Relaxed structures: P63/mmc Sr(10-11) on Fm-3m CaO(100)

4 cells of Sr(10-11) on 12 of CaO(100), with [01-1-1] along [011]; the film is strained by +2.3% and −1.7% in the plane and −0.3% along its normal. The learned potential PET-MAD placed the film on the substrate, for up to three pairs of terminations. DFT then relaxed up to 6 Å on each side of the interface, with the rest of the substrate held and the rest of the film rigid, and the same atoms of each slab alone.

The interface (Ca96O96Sr32), relaxed in r2SCAN+rVV10:
224
Lattice="10.1675 0 0 0 13.5567 0 0 0 43.2" pbc="T T F"
Ca 1.696 1.692 6.772
Ca 5.085 1.692 6.772
Ca 8.474 1.692 6.772
O -0.001 3.386 6.803
O 3.389 3.386 6.803
O 6.778 3.386 6.803
Ca 1.696 5.081 6.772
Ca 5.085 5.081 6.772
Ca 8.474 5.081 6.772
O -0.001 6.775 6.803
O 3.389 6.775 6.803
O 6.778 6.775 6.803
Ca 1.696 8.47 6.772
Ca 5.085 8.47 6.772
Ca 8.474 8.47 6.772
O -0.001 10.165 6.803
O 3.389 10.165 6.803
O 6.778 10.165 6.803
Ca 1.696 11.859 6.772
Ca 5.085 11.859 6.772
Ca 8.474 11.859 6.772
O -0.001 13.554 6.803
O 3.389 13.554 6.803
O 6.778 13.554 6.803
Ca 0.001 -0.001 9.137
Ca 3.39 -0.001 9.137
Ca 6.779 -0.001 9.137
O 1.694 1.694 9.148
O 5.083 1.694 9.148
O 8.472 1.694 9.148
Ca 0.001 3.388 9.137
Ca 3.39 3.388 9.137
Ca 6.779 3.388 9.137
O 1.694 5.084 9.148
O 5.083 5.084 9.148
O 8.472 5.084 9.148
Ca 0.001 6.777 9.137
Ca 3.39 6.777 9.137
Ca 6.779 6.777 9.137
O 1.694 8.473 9.148
O 5.083 8.473 9.148
O 8.472 8.473 9.148
Ca 0.001 10.166 9.137
Ca 3.39 10.166 9.137
Ca 6.779 10.166 9.137
O 1.694 11.862 9.148
O 5.083 11.862 9.148
O 8.472 11.862 9.148
O 0 0 11.529
O 3.389 0 11.529
O 6.778 0 11.529
Ca 1.695 1.695 11.529
Ca 5.084 1.695 11.529
Ca 8.473 1.695 11.529
O 0 3.389 11.529
O 3.389 3.389 11.529
O 6.778 3.389 11.529
Ca 1.695 5.084 11.529
Ca 5.084 5.084 11.529
Ca 8.473 5.084 11.529
O 0 6.778 11.529
O 3.389 6.778 11.529
O 6.778 6.778 11.529
Ca 1.695 8.473 11.529
Ca 5.084 8.473 11.529
Ca 8.473 8.473 11.529
O 0 10.167 11.529
O 3.389 10.167 11.529
O 6.778 10.167 11.529
Ca 1.695 11.862 11.529
Ca 5.084 11.862 11.529
Ca 8.473 11.862 11.529
Ca 0 0 13.926
Ca 3.389 0 13.926
Ca 6.778 0 13.926
O 1.695 1.695 13.926
O 5.084 1.695 13.926
O 8.473 1.695 13.926
Ca 0 3.389 13.926
Ca 3.389 3.389 13.926
Ca 6.778 3.389 13.926
O 1.695 5.084 13.926
O 5.084 5.084 13.926
O 8.473 5.084 13.926
Ca 0 6.778 13.926
Ca 3.389 6.778 13.926
Ca 6.778 6.778 13.926
O 1.695 8.473 13.926
O 5.084 8.473 13.926
O 8.473 8.473 13.926
Ca 0 10.167 13.926
Ca 3.389 10.167 13.926
Ca 6.778 10.167 13.926
O 1.695 11.862 13.926
O 5.084 11.862 13.926
O 8.473 11.862 13.926
O 0 0 16.322
O 3.389 0 16.322
O 6.778 0 16.322
Ca 1.695 1.695 16.322
Ca 5.084 1.695 16.322
Ca 8.473 1.695 16.322
O 0 3.389 16.322
O 3.389 3.389 16.322
O 6.778 3.389 16.322
Ca 1.695 5.084 16.322
Ca 5.084 5.084 16.322
Ca 8.473 5.084 16.322
O 0 6.778 16.322
O 3.389 6.778 16.322
O 6.778 6.778 16.322
Ca 1.695 8.473 16.322
Ca 5.084 8.473 16.322
Ca 8.473 8.473 16.322
O 0 10.167 16.322
O 3.389 10.167 16.322
O 6.778 10.167 16.322
Ca 1.695 11.862 16.322
Ca 5.084 11.862 16.322
Ca 8.473 11.862 16.322
Ca 0 0 18.719
Ca 3.389 0 18.719
Ca 6.778 0 18.719
O 1.695 1.695 18.719
O 5.084 1.695 18.719
O 8.473 1.695 18.719
Ca 0 3.389 18.719
Ca 3.389 3.389 18.719
Ca 6.778 3.389 18.719
O 1.695 5.084 18.719
O 5.084 5.084 18.719
O 8.473 5.084 18.719
Ca 0 6.778 18.719
Ca 3.389 6.778 18.719
Ca 6.778 6.778 18.719
O 1.695 8.473 18.719
O 5.084 8.473 18.719
O 8.473 8.473 18.719
Ca 0 10.167 18.719
Ca 3.389 10.167 18.719
Ca 6.778 10.167 18.719
O 1.695 11.862 18.719
O 5.084 11.862 18.719
O 8.473 11.862 18.719
O 3.411 0.022 21.107
O 6.784 0 21.122
Ca 1.685 1.686 21.085
Ca 5.1 1.686 21.09
Ca 8.491 1.694 21.103
O 0.007 3.426 21.127
O 3.404 3.378 21.103
O 6.775 3.376 21.114
Ca 1.699 5.075 21.126
Ca 5.091 5.086 21.088
Ca 8.47 5.076 21.109
O 0.021 6.753 21.138
O 6.76 6.795 21.108
Ca 1.685 8.473 21.141
Ca 5.068 8.481 21.112
Ca 8.47 8.469 21.082
O 3.375 10.132 21.141
O 6.774 10.164 21.112
O 10.165 10.181 21.121
Ca 1.698 11.873 21.105
Ca 5.072 11.862 21.09
Ca 8.475 11.872 21.105
O 10.153 13.527 21.113
O 3.37 6.802 21.156
O 1.708 1.706 23.336
O 5.082 5.077 23.347
O 8.471 8.477 23.338
O 5.087 11.867 23.34
O 8.493 1.685 23.376
Ca 3.423 3.342 23.415
Ca 6.755 10.153 23.448
O 1.707 11.882 23.416
Ca 0.052 0.042 23.545
Ca 10.162 3.344 23.533
Ca 6.816 3.412 23.485
O 8.428 5.106 23.497
Ca 3.427 6.765 23.522
Ca 6.768 6.788 23.464
Ca 10.092 6.757 23.494
Ca 3.373 10.243 23.548
Ca 10.148 10.182 23.455
Ca 3.377 13.547 23.488
Ca 6.79 13.548 23.474
O 5.122 1.688 23.716
O 1.771 5.039 23.677
O 1.605 8.458 23.66
O 5.072 8.498 23.684
O 8.436 11.835 23.694
Sr 2.212 4.816 26.23
Sr 5.301 1.707 26.302
Sr 1.022 8.446 26.32
Sr 8.294 11.691 26.262
Sr 5.072 8.631 26.415
Sr 7.947 5.349 26.667
Sr 2.248 12.19 26.99
Sr 9.68 1.8 27.219
Sr 8.119 8.681 29.424
Sr 5.566 12.093 29.441
Sr 2.89 1.914 29.606
Sr 0.409 5.341 29.681
Sr 4.742 5.874 29.683
Sr 2.307 9.284 30.028
Sr 7.173 2.536 30.12
Sr 9.773 12.585 30.157
Sr 0.29 2.431 32.794
Sr 7.916 5.82 32.794
Sr 5.374 9.209 32.794
Sr 2.832 12.598 32.794
Sr 4.552 3.078 33.27
Sr 2.01 6.467 33.27
Sr 9.636 9.857 33.27
Sr 7.094 13.246 33.27
Sr 7.74 2.979 36.029
Sr 5.198 6.368 36.029
Sr 2.656 9.757 36.029
Sr 0.114 13.146 36.029
Sr 4.397 0.227 36.447
Sr 1.856 3.616 36.447
Sr 9.481 7.005 36.447
Sr 6.939 10.394 36.447

The strained slab of P63/mmc Sr(10-11) alone (Sr32), relaxed in r2SCAN+rVV10:
32
Lattice="10.1675 0 0 0 13.5567 0 0 0 24" pbc="T T F"
Sr 5.667 1.335 6.936
Sr 3.127 4.727 6.936
Sr 0.587 8.115 6.934
Sr 8.216 11.508 6.938
Sr 9.97 1.959 7.359
Sr 7.428 5.345 7.36
Sr 4.888 8.741 7.365
Sr 2.337 12.125 7.366
Sr 2.963 1.865 10.133
Sr 0.423 5.253 10.132
Sr 8.054 8.64 10.13
Sr 5.506 12.036 10.132
Sr 7.255 2.501 10.595
Sr 4.714 5.891 10.596
Sr 2.171 9.279 10.596
Sr 9.799 12.672 10.598
Sr 0.288 2.411 13.413
Sr 7.914 5.8 13.413
Sr 5.372 9.189 13.413
Sr 2.83 12.578 13.413
Sr 4.55 3.058 13.889
Sr 2.008 6.448 13.889
Sr 9.634 9.837 13.889
Sr 7.092 13.226 13.889
Sr 7.738 2.959 16.648
Sr 5.196 6.348 16.648
Sr 2.654 9.737 16.648
Sr 0.113 13.126 16.648
Sr 4.396 0.207 17.066
Sr 1.854 3.596 17.066
Sr 9.479 6.985 17.066
Sr 6.938 10.374 17.066
